Relaxed crystal structures

ZrPtZn5 (P4/mmm), relaxed in r2SCAN:
{"group": "P4/mmm", "cell": {"a": 4.293, "c": 6.323}, "sites": [["Zr", "1a", 0, 0, 0], ["Pt", "1b", 0, 0, 0.5], ["Zn", "1c", 0.5, 0.5, 0], ["Zn", "4i", 0, 0.5, 0.285]]}

LaZrPt (P4/nmm), relaxed in r2SCAN:
{"group": "P4/nmm", "origin": 2, "cell": {"a": 4.76, "c": 6.87}, "sites": [["La", "2c", 0.25, 0.25, 0.3813], ["Zr", "2a", 0.75, 0.25, 0], ["Pt", "2c", 0.25, 0.25, 0.8097]]}

Zr4PtAl (I422), relaxed in r2SCAN:
{"group": "I422", "cell": {"a": 6.795, "c": 5.322}, "sites": [["Zr", "8j", 0.1558, 0.6558, 0.25], ["Pt", "2a", 0, 0, 0], ["Al", "2b", 0, 0, 0.5]]}

Zr2Pt (I4/mcm), relaxed in r2SCAN:
{"group": "I4/mcm", "cell": {"a": 6.659, "c": 5.494}, "sites": [["Zr", "8h", 0.1601, 0.6601, 0], ["Pt", "4a", 0, 0, 0.25]]}

Zr4PtGa (I422), relaxed in r2SCAN:
{"group": "I422", "cell": {"a": 6.699, "c": 5.42}, "sites": [["Zr", "8j", 0.157, 0.657, 0.25], ["Pt", "2a", 0, 0, 0], ["Ga", "2b", 0, 0, 0.5]]}

Zr4PtGa (P4/mcc), relaxed in r2SCAN:
{"group": "P4/mcc", "cell": {"a": 6.7, "c": 5.458}, "sites": [["Zr", "8m", 0.1567, 0.6596, 0], ["Pt", "2a", 0, 0, 0.25], ["Ga", "2c", 0.5, 0.5, 0.25]]}
